Relaxed structures from a DFT study of interstitial H in a stack of monoclinic ZrO2(010) between TiN(001) electrodes

They can include metastable forms and reference structures, such as a clean host or a free molecule. Learned potentials proposed many of the starting structures, and made any amorphous part.

A periodic cell (HN60O112Ti60Zr56, net moment 0.6 μB), relaxed in r2SCAN:
289
Lattice="10.6607 0 0 3.6445 10.1684 0 0.1102 0.0105 29.9772" pbc="T T T"
Ti 9.61 1.459 0.012
Ti 5.588 2.364 0.024
N 5.874 4.399 0.042
Ti 3.799 4.833 0.042
N 12.356 5.228 0.042
Ti 10.274 5.698 0.028
N 8.228 6.083 -0.002
Ti 4.478 8.946 0.034
Ti 3.174 0.581 0.068
N 7.6 1.878 0.066
Ti 7.911 3.987 0.096
Ti 6.189 6.484 0.052
Ti 12.647 7.252 0.08
N 10.62 7.767 0.062
Ti 8.554 8.128 0.082
N 6.481 8.626 0.057
Ti 10.883 9.926 0.096
Ti 1.071 0.993 2.047
Ti 10.002 3.526 2.049
Ti 5.222 0.16 2.104
N 3.147 0.586 2.098
N 9.669 1.424 2.085
Ti 7.613 1.855 2.149
N 5.535 2.283 2.103
Ti 3.453 2.72 2.091
N 1.397 3.112 2.085
N 7.933 3.97 2.107
Ti 5.851 4.392 2.143
N 3.779 4.818 2.105
Ti 12.362 5.228 2.128
N 10.3 5.653 2.116
N 6.167 6.508 2.115
Ti 4.097 6.923 2.129
N 12.688 7.348 2.124
Ti 10.626 7.764 2.143
N 8.553 8.206 2.132
Ti 6.475 8.629 2.129
N 4.407 9.042 2.087
Ti 12.992 9.481 2.055
N 10.932 9.897 2.143
Ti 8.236 6.094 2.155
N 1.027 0.951 4.128
N 3.524 2.742 4.142
N 5.215 0.159 4.215
Ti 3.147 0.575 4.187
Ti 9.674 1.422 4.211
N 7.605 1.849 4.237
Ti 5.541 2.28 4.22
Ti 1.384 3.119 4.241
N 9.994 3.538 4.23
Ti 7.936 3.956 4.231
N 5.856 4.392 4.234
Ti 3.78 4.825 4.214
N 12.37 5.232 4.244
Ti 10.31 5.644 4.239
N 8.237 6.083 4.234
Ti 6.166 6.506 4.224
N 4.097 6.934 4.214
Ti 12.682 7.363 4.22
Ti 8.556 8.208 4.225
N 6.481 8.633 4.226
Ti 4.389 9.053 4.206
N 12.999 9.473 4.226
Ti 10.95 9.896 4.239
N 10.617 7.777 4.254
H 2.241 1.881 5.306
Ti 5.227 0.158 6.315
Ti 1.113 1.045 6.3
N 9.684 1.422 6.348
Ti 7.6 1.827 6.325
Ti 3.429 2.653 6.277
N 7.911 3.958 6.325
Ti 5.861 4.399 6.35
N 3.783 4.809 6.309
N 10.299 5.669 6.346
Ti 8.243 6.077 6.316
N 6.166 6.51 6.317
Ti 4.09 6.951 6.29
N 12.691 7.372 6.336
N 8.549 8.2 6.338
Ti 6.488 8.606 6.328
N 4.415 9.077 6.323
N 10.937 9.897 6.339
N 3.202 0.483 6.379
N 5.521 2.272 6.351
N 1.328 3.239 6.412
Ti 9.957 3.557 6.416
Ti 12.375 5.281 6.385
Ti 10.614 7.782 6.384
Ti 13.005 9.468 6.392
Ti 3.819 4.83 8.35
N 5.218 0.147 8.414
Ti 3.179 0.594 8.445
N 1.078 1.035 8.414
Ti 9.665 1.435 8.408
Ti 5.49 2.217 8.432
N 3.469 2.692 8.377
Ti 1.473 3.055 8.393
Ti 7.874 3.929 8.381
Ti 10.235 5.655 8.401
N 8.24 6.067 8.395
Ti 6.168 6.539 8.382
N 4.109 6.954 8.37
Ti 12.783 7.401 8.4
Ti 8.481 8.231 8.393
Ti 4.483 9.052 8.378
Ti 10.874 9.946 8.384
N 7.58 1.816 8.478
N 5.852 4.391 8.474
N 12.393 5.271 8.512
N 10.6 7.776 8.519
N 6.486 8.624 8.527
N 9.968 3.548 8.595
N 13.04 9.494 8.573
O 3.046 0.483 10.417
O 3.867 4.81 10.418
O 6.219 6.534 10.424
O 1.364 3.241 10.477
O 7.821 3.703 10.545
O 4.498 9.108 10.465
O 11.04 9.777 10.469
O 5.585 2.389 10.608
O 12.617 7.455 10.642
O 8.44 8.208 10.58
O 9.487 1.467 10.678
Zr 5.859 4.561 10.689
Zr 2.008 5.34 10.694
O 10.462 5.62 10.679
Zr 10.359 7.771 10.684
Zr 9.816 3.62 10.794
Zr 13.245 9.487 10.831
Zr 6.437 8.495 11.001
Zr 7.21 1.515 11.273
Zr 1.798 1.489 11.535
O 0.54 0.366 12.72
O 10.799 3.07 12.651
O 5.475 4.734 12.736
O 12.302 9.942 12.719
O 6.032 0.507 12.774
O 2.419 5.294 12.785
O 5.352 7.583 12.767
O 10.581 7.633 12.781
O 6.81 9.789 12.751
O 8.312 5.185 12.857
O 2.822 2.374 12.995
O 7.973 2.456 13.012
Zr 9.72 1.428 13.694
Zr 4.158 6.121 13.714
Zr 4.412 1.187 13.76
Zr 9.437 6.35 13.933
Zr 1.476 3.856 14.1
Zr 6.949 4.115 14.051
Zr 10.845 9.313 14.073
Zr 5.49 9.107 14.18
O 4.975 2.883 14.718
O 3.789 7.924 14.748
O 9.058 8.147 14.744
O 10.83 5.347 15.045
O 10.326 2.817 15.094
O 8.654 0.369 15.236
O 5.459 5.38 15.229
O 3.343 0.293 15.271
O 2.832 5.267 15.267
O 0.673 0.249 15.36
O 5.989 0.333 15.382
O 8.112 5.412 15.376
O 2.253 2.842 15.619
O 11.799 8.02 15.559
O 7.491 2.951 15.695
O 6.484 8.008 15.659
Zr 4.033 3.874 16.273
Zr 13.567 9.077 16.257
Zr 9.255 3.887 16.41
Zr 8.255 9.111 16.367
Zr 11.968 6.28 16.707
Zr 2.001 1.145 16.803
Zr 7.336 1.194 16.807
Zr 6.6 6.273 16.782
O 2.973 7.342 17.399
O 3.829 2.196 17.459
O 8.312 7.364 17.45
O 9.078 2.236 17.57
O 10.511 4.915 17.73
O 5.165 4.868 17.791
O 2.5 4.867 17.901
O 4.226 9.918 17.85
O 12.232 9.948 17.906
O 6.888 9.956 17.935
O 9.564 9.952 17.881
O 7.834 4.884 17.96
O 1.099 2.255 18.221
O 10.992 7.333 18.242
O 6.442 2.269 18.278
O 5.637 7.307 18.293
Zr 3.888 6.235 18.901
Zr 9.255 6.267 18.928
Zr 10.049 1.125 18.977
Zr 4.725 1.18 18.99
Zr 6.521 4.006 19.393
Zr 11.868 3.983 19.355
Zr 5.643 9.046 19.391
Zr 10.972 9.074 19.396
O 4.761 2.935 20.056
O 10.111 2.894 20.057
O 3.88 7.975 20.065
O 9.233 7.986 20.098
O 2.611 5.395 20.435
O 10.619 5.368 20.426
O 0.803 0.274 20.487
O 3.465 0.271 20.5
O 6.125 0.289 20.528
O 8.78 0.269 20.513
O 5.277 5.389 20.499
O 7.957 5.393 20.459
O 2.127 2.895 20.806
O 7.399 2.907 20.878
O 6.59 8.009 20.898
O 11.856 7.997 20.903
Zr 9.17 3.936 21.5
Zr 3.838 3.995 21.52
Zr 13.639 9.005 21.535
Zr 8.327 9.041 21.581
Zr 2.086 1.15 21.985
Zr 11.861 6.228 21.978
Zr 6.568 6.266 22.002
Zr 7.358 1.228 22.091
O 3.795 2.298 22.65
O 9.094 2.261 22.7
O 2.843 7.351 22.721
O 8.262 7.362 22.826
O 10.476 4.793 22.928
O 4.208 9.928 22.982
O 9.504 10.068 23.019
O 2.462 4.82 23.09
O 5.135 4.844 23.06
O 7.77 4.847 23.099
O 1.023 2.267 23.31
O 5.461 7.359 23.318
O 6.861 10.109 23.366
O 10.868 7.275 23.469
O 12.123 10.09 23.471
O 6.427 2.342 23.565
Zr 10.143 1.183 24.147
Zr 9.264 5.962 24.121
Zr 3.83 6.212 24.15
Zr 4.702 1.424 24.263
Zr 10.593 9.02 24.535
Zr 12.049 3.8 24.626
Zr 5.512 8.963 24.581
Zr 6.381 4.214 24.699
O 2.763 2.605 25.474
O 10.238 2.645 25.515
O 10.645 5.009 25.547
O 4.008 7.793 25.494
O 5.629 0.078 25.614
O 0.841 0.294 25.588
O 5.185 5.549 25.615
O 2.393 5.648 25.603
O 5.188 2.884 25.652
O 7.948 5.23 25.678
O 9.633 7.398 25.65
O 6.896 8.286 25.803
O 11.959 8.674 25.963
Zr 11.51 6.644 26.533
Zr 7.829 6.989 26.908
Zr 3.786 2.984 27.313
Zr 4.316 6.75 27.293
Zr 10.167 3.633 27.403
Zr 1.305 0.834 27.592
Zr 5.423 0.171 27.723
O 3.342 0.833 27.723
O 9.903 1.331 27.839
O 1.491 3 27.825
Zr 12.893 9.445 27.764
O 3.866 4.863 27.949
O 10.373 5.65 27.924
O 12.932 7.291 27.925
O 4.389 9.008 27.915
O 5.55 2.212 28.021
O 6.2 6.577 27.982
O 8.709 8.335 28.041
O 11.023 10.059 28.02
N 10.084 3.558 29.815
N 1.208 0.969 29.853
N 3.569 2.741 29.906
N 4.212 6.923 29.926
N 13.083 9.466 29.908
N 5.319 0.175 29.961
Ti 1.494 3.214 29.963

A periodic cell (HN60O112Ti60Zr56, net moment 0.6 μB), relaxed in r2SCAN:
289
Lattice="10.6607 0 0 3.6445 10.1684 0 0.1102 0.0105 29.9772" pbc="T T T"
Ti 9.604 1.465 0.009
Ti 5.576 2.36 0.031
N 5.869 4.401 0.044
Ti 3.796 4.834 0.045
N 12.356 5.234 0.038
Ti 10.272 5.702 0.026
Ti 6.185 6.482 0.05
Ti 4.48 8.951 0.033
Ti 3.17 0.586 0.066
N 7.596 1.881 0.063
Ti 7.903 3.984 0.093
Ti 12.652 7.258 0.081
N 10.619 7.773 0.06
Ti 8.555 8.135 0.079
N 6.479 8.628 0.06
Ti 10.88 9.933 0.096
Ti 1.067 1.009 2.047
Ti 9.998 3.532 2.043
Ti 5.218 0.157 2.108
N 3.141 0.589 2.102
N 9.662 1.435 2.081
Ti 7.601 1.859 2.148
N 5.524 2.281 2.11
Ti 3.445 2.722 2.103
N 1.392 3.128 2.066
N 7.926 3.971 2.105
Ti 5.842 4.384 2.143
N 3.775 4.82 2.11
Ti 12.363 5.239 2.125
N 10.3 5.658 2.111
Ti 8.234 6.094 2.149
N 6.166 6.501 2.111
Ti 4.098 6.924 2.132
N 12.693 7.356 2.126
Ti 10.635 7.766 2.137
N 8.557 8.203 2.126
Ti 6.476 8.629 2.132
N 4.409 9.053 2.098
Ti 12.995 9.491 2.061
N 10.932 9.9 2.144
N 1.011 1.121 4.118
N 5.205 0.156 4.215
Ti 3.109 0.565 4.214
Ti 9.66 1.435 4.204
N 7.599 1.847 4.237
Ti 5.535 2.281 4.222
N 3.455 2.692 4.199
Ti 1.375 3.149 4.215
N 9.982 3.552 4.223
Ti 7.93 3.956 4.231
N 5.849 4.383 4.236
Ti 3.775 4.814 4.214
N 12.373 5.244 4.24
Ti 10.311 5.655 4.234
N 8.242 6.075 4.232
Ti 6.17 6.481 4.219
N 4.103 6.945 4.214
Ti 12.677 7.359 4.225
Ti 8.575 8.2 4.221
N 6.539 8.535 4.182
Ti 4.421 9.09 4.233
N 13.011 9.484 4.229
Ti 10.948 9.894 4.241
N 10.624 7.78 4.253
H 5.575 9.934 5.234
Ti 5.224 0.166 6.312
Ti 1.087 1.001 6.292
N 9.677 1.425 6.343
Ti 7.595 1.825 6.327
Ti 3.473 2.691 6.293
N 1.395 3.116 6.324
N 7.92 3.955 6.326
N 3.786 4.813 6.306
N 10.305 5.658 6.343
Ti 8.243 6.078 6.315
N 6.172 6.514 6.316
Ti 4.089 6.929 6.296
N 12.687 7.36 6.34
N 8.543 8.202 6.335
Ti 6.491 8.619 6.311
N 10.932 9.895 6.339
N 3.211 0.622 6.385
N 5.537 2.27 6.354
Ti 9.985 3.538 6.408
Ti 5.854 4.394 6.353
Ti 12.383 5.247 6.378
Ti 10.611 7.779 6.389
N 4.353 9.005 6.385
Ti 12.995 9.479 6.394
N 5.217 0.154 8.412
Ti 3.179 0.614 8.445
N 1.075 1.034 8.405
Ti 9.671 1.421 8.408
Ti 5.499 2.226 8.44
N 3.474 2.693 8.391
Ti 1.472 3.059 8.378
Ti 7.89 3.932 8.377
Ti 3.826 4.815 8.357
Ti 10.237 5.651 8.395
N 8.244 6.065 8.392
Ti 6.175 6.534 8.38
N 4.105 6.944 8.373
Ti 12.77 7.379 8.399
Ti 8.485 8.225 8.39
Ti 4.48 9.04 8.388
Ti 10.869 9.942 8.387
N 7.587 1.813 8.479
N 5.862 4.391 8.478
N 12.395 5.253 8.503
N 10.599 7.771 8.517
N 6.485 8.626 8.511
N 9.978 3.539 8.581
N 13.037 9.48 8.577
O 3.038 0.472 10.416
O 3.876 4.809 10.422
O 6.226 6.534 10.42
O 1.372 3.228 10.469
O 7.832 3.701 10.546
O 4.495 9.085 10.467
O 11.04 9.772 10.47
O 5.592 2.389 10.611
O 12.615 7.447 10.645
O 8.44 8.205 10.574
O 9.49 1.457 10.674
Zr 5.87 4.561 10.693
Zr 2.013 5.328 10.689
O 10.465 5.611 10.675
Zr 10.361 7.763 10.682
Zr 9.831 3.605 10.774
Zr 13.244 9.477 10.834
Zr 6.44 8.495 11.005
Zr 7.217 1.514 11.274
Zr 1.807 1.492 11.544
O 10.808 3.065 12.647
O 0.544 0.364 12.718
O 5.472 4.732 12.738
O 12.305 9.94 12.72
O 6.036 0.507 12.777
O 2.42 5.292 12.784
O 5.361 7.582 12.77
O 10.577 7.633 12.781
O 6.815 9.791 12.753
O 8.295 5.198 12.862
O 2.83 2.377 13
O 7.976 2.456 13.015
Zr 9.724 1.428 13.693
Zr 4.158 6.121 13.712
Zr 4.419 1.187 13.765
Zr 9.434 6.351 13.934
Zr 1.476 3.858 14.099
Zr 6.947 4.116 14.055
Zr 10.846 9.312 14.073
Zr 5.493 9.107 14.181
O 4.978 2.884 14.723
O 3.79 7.926 14.746
O 9.059 8.147 14.747
O 10.83 5.348 15.045
O 10.326 2.819 15.092
O 8.656 0.37 15.236
O 5.459 5.381 15.23
O 3.344 0.293 15.274
O 2.833 5.269 15.266
O 0.675 0.25 15.36
O 5.991 0.334 15.383
O 8.113 5.411 15.382
O 2.253 2.844 15.621
O 11.801 8.02 15.56
O 7.493 2.951 15.698
O 6.486 8.008 15.662
Zr 4.032 3.876 16.274
Zr 13.569 9.078 16.256
Zr 9.257 3.887 16.411
Zr 8.256 9.111 16.37
Zr 11.969 6.281 16.707
Zr 2.002 1.146 16.803
Zr 7.338 1.194 16.808
Zr 6.601 6.274 16.784
O 2.975 7.342 17.399
O 3.83 2.197 17.46
O 8.313 7.365 17.453
O 9.081 2.236 17.57
O 10.513 4.915 17.732
O 5.166 4.869 17.792
O 2.502 4.868 17.902
O 4.228 9.919 17.85
O 12.233 9.949 17.907
O 6.89 9.957 17.937
O 9.565 9.953 17.882
O 7.835 4.885 17.963
O 1.101 2.256 18.223
O 10.994 7.333 18.244
O 6.444 2.269 18.28
O 5.638 7.308 18.295
Zr 3.889 6.236 18.902
Zr 9.256 6.267 18.93
Zr 10.051 1.125 18.978
Zr 4.726 1.181 18.992
Zr 6.522 4.007 19.395
Zr 11.869 3.984 19.357
Zr 5.644 9.047 19.393
Zr 10.974 9.074 19.397
O 4.761 2.937 20.057
O 10.111 2.895 20.058
O 3.881 7.976 20.066
O 9.235 7.986 20.1
O 2.612 5.396 20.436
O 10.621 5.368 20.427
O 0.804 0.275 20.488
O 3.466 0.272 20.501
O 6.126 0.29 20.529
O 8.782 0.269 20.514
O 5.278 5.39 20.5
O 7.959 5.393 20.462
O 2.128 2.896 20.808
O 7.399 2.908 20.88
O 6.591 8.01 20.899
O 11.856 7.997 20.904
Zr 9.171 3.936 21.502
Zr 3.839 3.996 21.521
Zr 13.641 9.006 21.537
Zr 8.328 9.041 21.582
Zr 2.087 1.15 21.987
Zr 11.862 6.229 21.98
Zr 6.568 6.268 22.004
Zr 7.359 1.228 22.094
O 3.798 2.297 22.649
O 9.095 2.262 22.701
O 2.844 7.351 22.721
O 8.263 7.363 22.827
O 10.477 4.793 22.93
O 4.209 9.928 22.983
O 9.505 10.068 23.02
O 2.463 4.82 23.091
O 5.136 4.844 23.061
O 7.771 4.849 23.102
O 1.024 2.268 23.311
O 5.462 7.359 23.32
O 6.862 10.11 23.368
O 10.87 7.275 23.47
O 12.125 10.09 23.472
O 6.429 2.343 23.566
Zr 10.145 1.182 24.149
Zr 9.264 5.964 24.123
Zr 3.831 6.212 24.152
Zr 4.702 1.426 24.265
Zr 10.592 9.02 24.537
Zr 12.049 3.801 24.626
Zr 5.515 8.963 24.586
Zr 6.383 4.214 24.701
O 2.768 2.609 25.469
O 10.24 2.647 25.513
O 10.646 5.011 25.548
O 4.009 7.793 25.495
O 5.629 0.079 25.614
O 0.842 0.295 25.589
O 5.185 5.547 25.617
O 2.393 5.649 25.605
O 5.191 2.883 25.655
O 7.951 5.227 25.681
O 9.634 7.4 25.651
O 6.898 8.276 25.804
O 11.959 8.676 25.964
Zr 11.51 6.646 26.534
Zr 7.833 6.985 26.915
Zr 3.786 2.988 27.311
Zr 4.315 6.753 27.295
Zr 10.162 3.637 27.399
Zr 1.303 0.838 27.597
Zr 5.422 0.177 27.723
O 3.34 0.837 27.72
O 9.898 1.334 27.837
O 1.488 3.005 27.819
Zr 12.89 9.448 27.766
O 10.365 5.656 27.921
O 12.931 7.294 27.926
O 4.387 9.01 27.917
O 5.547 2.216 28.024
O 3.865 4.866 27.952
O 6.2 6.578 27.983
O 8.707 8.341 28.04
O 11.021 10.062 28.02
N 10.081 3.563 29.809
N 1.206 0.973 29.853
N 3.564 2.741 29.91
N 4.212 6.928 29.926
N 13.083 9.471 29.912
N 5.313 0.178 29.964
Ti 1.496 3.223 29.961
N 8.336 6.095 29.972

A periodic cell (HN60O112Ti60Zr56, net moment 0.6 μB), relaxed in r2SCAN:
289
Lattice="10.6607 0 0 3.6445 10.1684 0 0.1102 0.0105 29.9772" pbc="T T T"
Ti 9.596 1.465 0.001
Ti 5.577 2.359 0.035
N 5.868 4.397 0.049
N 12.351 5.228 0.04
Ti 10.267 5.699 0.027
N 8.222 6.079 0.001
Ti 4.484 8.939 0.018
Ti 3.175 0.586 0.057
N 7.59 1.881 0.066
Ti 7.899 3.985 0.099
Ti 3.795 4.82 0.051
Ti 6.186 6.471 0.051
Ti 12.642 7.245 0.079
N 10.616 7.764 0.063
Ti 8.551 8.128 0.082
N 6.481 8.618 0.058
Ti 10.88 9.919 0.1
Ti 1.03 0.951 1.893
Ti 5.215 0.161 2.096
N 3.135 0.576 2.11
N 9.664 1.428 2.089
Ti 7.618 1.85 2.148
N 5.524 2.279 2.115
Ti 3.426 2.703 2.125
N 1.382 3.108 2.093
Ti 10.007 3.523 2.051
N 7.928 3.968 2.109
N 3.771 4.814 2.114
Ti 12.362 5.228 2.119
N 10.299 5.655 2.115
N 6.163 6.507 2.115
Ti 4.096 6.937 2.123
N 12.689 7.353 2.122
Ti 10.633 7.769 2.143
N 8.552 8.206 2.132
Ti 6.473 8.643 2.129
N 4.406 9.035 2.087
Ti 13.005 9.491 2.067
N 10.934 9.897 2.142
Ti 5.837 4.381 2.152
Ti 8.233 6.095 2.155
H 1.75 1.514 3.638
N 5.256 0.144 4.222
N 1.062 0.989 4.213
Ti 9.633 1.448 4.223
N 7.601 1.858 4.24
Ti 5.552 2.288 4.227
N 3.449 2.691 4.213
N 9.982 3.56 4.234
Ti 7.941 3.965 4.238
N 5.856 4.393 4.24
Ti 3.795 4.836 4.22
Ti 10.294 5.663 4.242
N 8.235 6.085 4.238
Ti 6.176 6.513 4.233
N 4.103 6.933 4.214
Ti 12.68 7.348 4.229
Ti 8.563 8.194 4.229
N 6.494 8.615 4.229
Ti 4.405 9.012 4.214
N 13.014 9.485 4.226
Ti 10.94 9.899 4.242
Ti 3.29 0.49 4.254
Ti 1.359 3.31 4.284
N 12.371 5.284 4.252
N 10.622 7.783 4.258
Ti 5.226 0.172 6.331
N 3.16 0.576 6.337
N 9.682 1.438 6.347
Ti 7.613 1.831 6.336
Ti 3.462 2.676 6.282
N 1.399 3.141 6.344
N 7.922 3.96 6.333
N 3.788 4.827 6.314
Ti 8.249 6.082 6.323
N 6.171 6.519 6.324
Ti 4.097 6.969 6.302
N 12.698 7.376 6.345
N 8.555 8.209 6.346
Ti 6.491 8.635 6.329
N 4.427 9.071 6.322
N 10.947 9.901 6.349
Ti 1.085 1.02 6.364
N 5.541 2.272 6.359
Ti 9.987 3.551 6.417
Ti 5.85 4.39 6.355
Ti 12.386 5.26 6.401
N 10.309 5.668 6.354
Ti 10.625 7.785 6.395
Ti 13.03 9.493 6.384
N 5.222 0.155 8.419
Ti 3.174 0.61 8.44
Ti 9.675 1.424 8.415
Ti 5.492 2.232 8.444
N 3.477 2.7 8.387
Ti 1.48 3.071 8.387
Ti 7.884 3.937 8.382
Ti 3.836 4.822 8.358
Ti 10.238 5.67 8.406
N 8.245 6.074 8.398
Ti 6.176 6.548 8.383
N 4.114 6.954 8.372
Ti 12.782 7.405 8.399
Ti 8.492 8.232 8.399
Ti 4.486 9.064 8.383
Ti 10.871 9.945 8.391
N 1.085 1.042 8.451
N 7.584 1.821 8.483
N 5.864 4.397 8.48
N 12.401 5.275 8.514
N 10.605 7.782 8.522
N 6.491 8.632 8.521
N 9.976 3.553 8.593
N 13.043 9.493 8.575
O 3.064 0.477 10.421
O 3.878 4.818 10.423
O 6.229 6.538 10.423
O 1.371 3.248 10.479
O 7.83 3.706 10.547
O 4.506 9.1 10.465
O 11.052 9.781 10.472
O 5.592 2.396 10.61
O 12.624 7.461 10.647
O 8.449 8.21 10.577
O 9.491 1.469 10.677
Zr 5.87 4.569 10.697
Zr 2.016 5.34 10.694
O 10.469 5.623 10.68
Zr 10.37 7.776 10.689
Zr 9.826 3.623 10.791
Zr 13.258 9.49 10.848
Zr 6.447 8.5 11.006
Zr 7.217 1.521 11.274
Zr 1.802 1.491 11.516
O 0.54 0.366 12.703
O 10.798 3.073 12.651
O 5.477 4.734 12.739
O 12.308 9.939 12.725
O 6.036 0.509 12.774
O 2.422 5.293 12.786
O 5.353 7.582 12.769
O 10.582 7.634 12.785
O 6.819 9.778 12.755
O 8.307 5.189 12.859
O 2.819 2.368 12.988
O 7.977 2.456 13.016
Zr 9.727 1.426 13.695
Zr 4.159 6.122 13.715
Zr 4.412 1.187 13.756
Zr 9.437 6.35 13.934
Zr 1.478 3.856 14.096
Zr 6.95 4.114 14.054
Zr 10.844 9.315 14.076
Zr 5.493 9.105 14.18
O 4.974 2.883 14.716
O 3.79 7.924 14.749
O 9.06 8.146 14.748
O 10.831 5.347 15.044
O 10.327 2.817 15.095
O 8.653 0.371 15.237
O 5.46 5.379 15.23
O 3.342 0.293 15.271
O 2.833 5.268 15.268
O 0.671 0.252 15.351
O 5.989 0.334 15.383
O 8.113 5.411 15.378
O 2.255 2.842 15.616
O 11.8 8.021 15.56
O 7.49 2.951 15.699
O 6.484 8.007 15.66
Zr 4.033 3.873 16.271
Zr 13.567 9.078 16.255
Zr 9.256 3.886 16.411
Zr 8.254 9.111 16.368
Zr 11.968 6.28 16.707
Zr 2 1.146 16.8
Zr 7.336 1.193 16.808
Zr 6.6 6.273 16.783
O 2.973 7.342 17.399
O 3.828 2.196 17.458
O 8.311 7.365 17.452
O 9.077 2.235 17.571
O 10.511 4.915 17.731
O 5.165 4.868 17.791
O 4.226 9.919 17.845
O 2.499 4.867 17.901
O 12.231 9.948 17.907
O 6.887 9.957 17.935
O 9.563 9.953 17.882
O 7.834 4.885 17.962
O 1.099 2.255 18.22
O 10.992 7.333 18.243
O 6.441 2.269 18.279
O 5.636 7.307 18.294
Zr 3.887 6.235 18.901
Zr 9.254 6.267 18.929
Zr 10.048 1.124 18.976
Zr 4.723 1.181 18.99
Zr 6.52 4.007 19.394
Zr 11.867 3.982 19.355
Zr 5.642 9.046 19.39
Zr 10.971 9.074 19.396
O 4.758 2.937 20.053
O 10.109 2.894 20.057
O 3.878 7.976 20.063
O 9.232 7.986 20.099
O 2.609 5.395 20.435
O 10.618 5.367 20.427
O 0.802 0.273 20.485
O 3.463 0.27 20.499
O 6.123 0.289 20.528
O 8.779 0.268 20.513
O 5.275 5.39 20.5
O 7.956 5.393 20.46
O 2.125 2.895 20.807
O 7.396 2.907 20.878
O 6.587 8.01 20.899
O 11.853 7.996 20.903
Zr 9.168 3.934 21.5
Zr 3.837 3.994 21.52
Zr 13.638 9.004 21.533
Zr 8.325 9.04 21.581
Zr 2.085 1.148 21.985
Zr 11.86 6.227 21.978
Zr 6.565 6.268 22.005
Zr 7.355 1.229 22.093
O 3.799 2.293 22.642
O 9.091 2.26 22.698
O 2.842 7.349 22.719
O 8.261 7.362 22.826
O 10.475 4.79 22.93
O 4.205 9.926 22.98
O 9.5 10.067 23.02
O 2.459 4.818 23.09
O 5.133 4.842 23.06
O 7.768 4.847 23.1
O 1.022 2.265 23.309
O 5.46 7.358 23.323
O 6.855 10.111 23.371
O 10.867 7.273 23.469
O 12.12 10.09 23.473
O 6.423 2.343 23.563
Zr 10.142 1.179 24.149
Zr 9.261 5.962 24.121
Zr 3.828 6.21 24.151
Zr 4.695 1.426 24.264
Zr 10.588 9.019 24.533
Zr 12.046 3.799 24.622
Zr 5.502 8.967 24.588
Zr 6.381 4.212 24.699
O 2.78 2.61 25.451
O 10.234 2.652 25.504
O 10.643 5.01 25.547
O 4.003 7.788 25.495
O 5.631 0.079 25.615
O 0.826 0.293 25.59
O 5.179 5.542 25.618
O 2.39 5.645 25.606
O 5.199 2.877 25.658
O 7.945 5.232 25.678
O 9.629 7.399 25.65
O 6.891 8.287 25.806
O 11.956 8.673 25.961
Zr 11.505 6.643 26.534
Zr 7.824 6.992 26.908
Zr 3.785 2.985 27.299
Zr 4.31 6.744 27.296
Zr 10.163 3.63 27.393
Zr 1.302 0.828 27.623
Zr 5.42 0.175 27.721
O 3.345 0.837 27.709
O 9.885 1.333 27.825
O 1.488 3.008 27.805
Zr 12.89 9.445 27.751
O 10.366 5.649 27.924
O 12.923 7.289 27.926
O 4.379 8.988 27.907
O 5.543 2.214 28.029
O 3.863 4.856 27.957
O 6.197 6.572 27.982
O 8.703 8.339 28.042
O 11.019 10.049 28.028
N 1.201 0.965 29.82
N 10.077 3.558 29.814
N 3.561 2.734 29.925
N 4.209 6.912 29.926
N 13.073 9.462 29.9
N 5.32 0.171 29.964
Ti 1.494 3.21 29.963
